Relaxed point defects in Cs2AgBiSe3 (P213)

Each is one defect in a periodic cell, named by the atoms that it adds and removes. Nearby atoms may have rearranged, and its site needn't be the most stable one. Unless it was free, the lattice is the bulk crystal's, which may come from another functional.

One interstitial H atom (Ag8Bi8Cs16HSe24, charge +1), loosely relaxed in r2SCAN+rVV10:
57
Lattice="10.0357 10.0357 0 10.0357 0 -10.0357 0 10.0357 -10.0357" pbc="T T T"
Cs 10.401 10.42 -19.693
Cs 17.004 18.298 -18.217
Cs 13.115 13.253 -16.924
Se 16.45 15.036 -16.919
Se 9.82 11.962 -16.46
Bi 10.524 9.551 -15.543
Cs 19.722 15.489 -15.404
Se 13.026 16.499 -15.24
Se 8.109 8.662 -14.772
Cs 14.699 9.661 -14.7
Cs 14.738 19.716 -14.69
Bi 15.446 15.612 -14.476
Se 14.775 13.149 -13.696
Cs 8.191 11.924 -13.166
Se 11.458 10.297 -13.143
Cs 18.146 11.873 -13.13
Ag 12.494 12.603 -12.564
Ag 7.626 7.573 -12.476
Se 8.623 5.226 -11.997
Se 8.649 15.289 -11.97
Cs 11.894 6.897 -11.932
Cs 11.904 16.974 -11.854
Se 15.304 8.137 -11.461
Se 5.286 8.086 -11.438
Bi 4.588 10.489 -10.524
Bi 14.582 10.535 -10.513
Cs 5.364 14.756 -10.475
Cs 15.417 14.703 -10.401
Se 11.967 3.631 -10.279
Se 11.971 13.689 -10.263
Se 16.974 11.49 -9.762
Cs 10.508 10.361 -9.711
Se 7.064 11.303 -9.747
Bi 9.532 4.517 -9.57
Bi 9.555 14.591 -9.546
Se 10.289 6.927 -8.632
Se 10.304 17.003 -8.629
Cs 6.879 8.071 -8.127
Se 3.644 9.799 -8.124
Se 13.702 9.755 -8.096
Ag 6.779 12.786 -7.809
Ag 2.581 7.488 -7.557
Ag 12.593 7.474 -7.575
Ag 7.485 2.419 -7.419
H 8.668 11.626 -7.117
Se 6.464 4.76 -6.962
Cs 13.293 13.185 -6.955
Se 9.913 12.004 -6.351
Cs 9.659 5.305 -5.383
Bi 10.586 9.406 -5.439
Se 3.101 6.386 -5.262
Se 8.166 8.59 -4.725
Bi 5.531 5.514 -4.563
Se 4.806 3.089 -3.654
Se 11.445 10.369 -3.125
Ag 2.518 2.636 -2.554
Ag 7.604 7.58 -2.384

One interstitial H atom (Ag8Bi8Cs16HSe24, charge -1), loosely relaxed in r2SCAN+rVV10:
57
Lattice="10.0357 10.0357 0 10.0357 0 -10.0357 0 10.0357 -10.0357" pbc="T T T"
Cs 10.354 10.454 -19.68
Cs 16.933 18.165 -18.314
Se 16.367 14.903 -16.98
Cs 13.147 13.179 -16.916
Se 9.77 12.025 -16.445
Bi 10.448 9.567 -15.589
Cs 19.631 15.392 -15.577
Se 13.014 16.439 -15.244
Se 8.04 8.633 -14.844
Cs 14.615 9.642 -14.673
Cs 14.66 19.697 -14.668
Bi 15.472 15.575 -14.566
Se 14.846 13.112 -13.711
Se 11.323 10.275 -13.152
Cs 8.123 11.946 -13.18
Cs 18.157 11.878 -13.188
Ag 12.593 12.46 -12.633
Ag 7.576 7.528 -12.53
Se 8.668 5.214 -12.082
Se 8.398 15.367 -12.109
Cs 11.883 6.9 -11.931
Cs 11.895 16.988 -11.923
Se 5.257 8.065 -11.452
Se 15.173 8.099 -11.45
Bi 4.515 10.496 -10.55
Bi 14.439 10.58 -10.441
Cs 5.418 14.711 -10.365
Cs 15.499 14.703 -10.434
Se 11.973 3.662 -10.23
Se 12.41 13.163 -10.137
Bi 9.931 14.668 -9.889
Se 6.903 11.413 -9.807
Se 16.92 11.447 -9.773
Bi 9.508 4.507 -9.619
Cs 10.317 10.357 -9.649
Se 10.213 6.917 -8.671
H 8.689 13.849 -8.633
Se 10.29 17.069 -8.603
Cs 6.835 8.155 -8.17
Se 3.603 9.811 -8.12
Se 13.626 9.697 -8.03
Ag 12.503 7.41 -7.561
Ag 7.544 12.67 -7.59
Ag 7.461 2.481 -7.495
Ag 2.552 7.516 -7.505
Se 6.379 4.784 -6.95
Cs 13.184 13.096 -6.779
Se 9.801 11.943 -6.433
Bi 10.489 9.547 -5.505
Cs 9.594 5.423 -5.417
Se 3.011 6.368 -5.234
Se 8.038 8.686 -4.838
Bi 5.47 5.517 -4.515
Se 4.76 3.095 -3.562
Se 11.387 10.315 -3.073
Ag 7.347 7.636 -2.587
Ag 2.454 2.562 -2.489

One interstitial H atom (Ag8Bi8Cs16HSe24, atomic moments summing to 0.6 μB), loosely relaxed in r2SCAN+rVV10:
57
Lattice="10.0357 10.0357 0 10.0357 0 -10.0357 0 10.0357 -10.0357" pbc="T T T"
Cs 10.403 10.382 -19.716
Cs 17.049 18.31 -18.256
Cs 13.118 13.332 -16.912
Se 16.433 15.088 -16.938
Se 9.813 11.96 -16.461
Bi 10.527 9.552 -15.537
Cs 19.707 15.509 -15.363
Se 13.064 16.598 -15.199
Se 8.105 8.671 -14.771
Cs 14.725 9.68 -14.692
Cs 14.745 19.78 -14.69
Bi 15.48 15.61 -14.474
Se 14.789 13.143 -13.689
Cs 18.221 11.898 -13.298
Cs 8.204 11.923 -13.167
Se 11.467 10.28 -13.138
Ag 12.501 12.6 -12.571
Ag 7.56 7.504 -12.509
Se 8.627 5.203 -11.965
Cs 11.884 6.896 -11.907
Se 8.597 15.286 -11.923
Cs 11.834 16.976 -11.872
Se 5.249 8.098 -11.434
Se 15.299 8.111 -11.444
Bi 4.553 10.511 -10.529
Bi 14.597 10.527 -10.529
Cs 5.347 14.769 -10.459
Cs 15.399 14.702 -10.413
Se 11.971 3.614 -10.264
Se 11.987 13.651 -10.261
Se 7.029 11.331 -9.777
Se 17.008 11.491 -9.834
Cs 10.496 10.34 -9.659
Bi 9.535 4.491 -9.542
Bi 9.568 14.54 -9.496
Se 10.287 6.894 -8.594
Se 10.33 16.959 -8.57
Cs 6.893 8.102 -8.143
Se 13.729 9.769 -8.108
Se 3.636 9.859 -8.098
Ag 6.914 12.851 -7.808
Ag 12.605 7.488 -7.572
Ag 7.505 2.439 -7.481
Ag 2.596 7.541 -7.523
H 8.613 11.43 -7.123
Se 6.417 4.747 -6.976
Cs 13.205 13.166 -6.867
Se 9.806 12.183 -6.632
Cs 9.634 5.323 -5.321
Bi 10.705 9.172 -5.345
Se 3.126 6.421 -5.235
Se 8.141 8.633 -4.775
Bi 5.554 5.521 -4.549
Se 4.814 3.113 -3.604
Se 11.475 10.313 -3.048
Ag 2.507 2.599 -2.544
Ag 7.562 7.552 -2.489
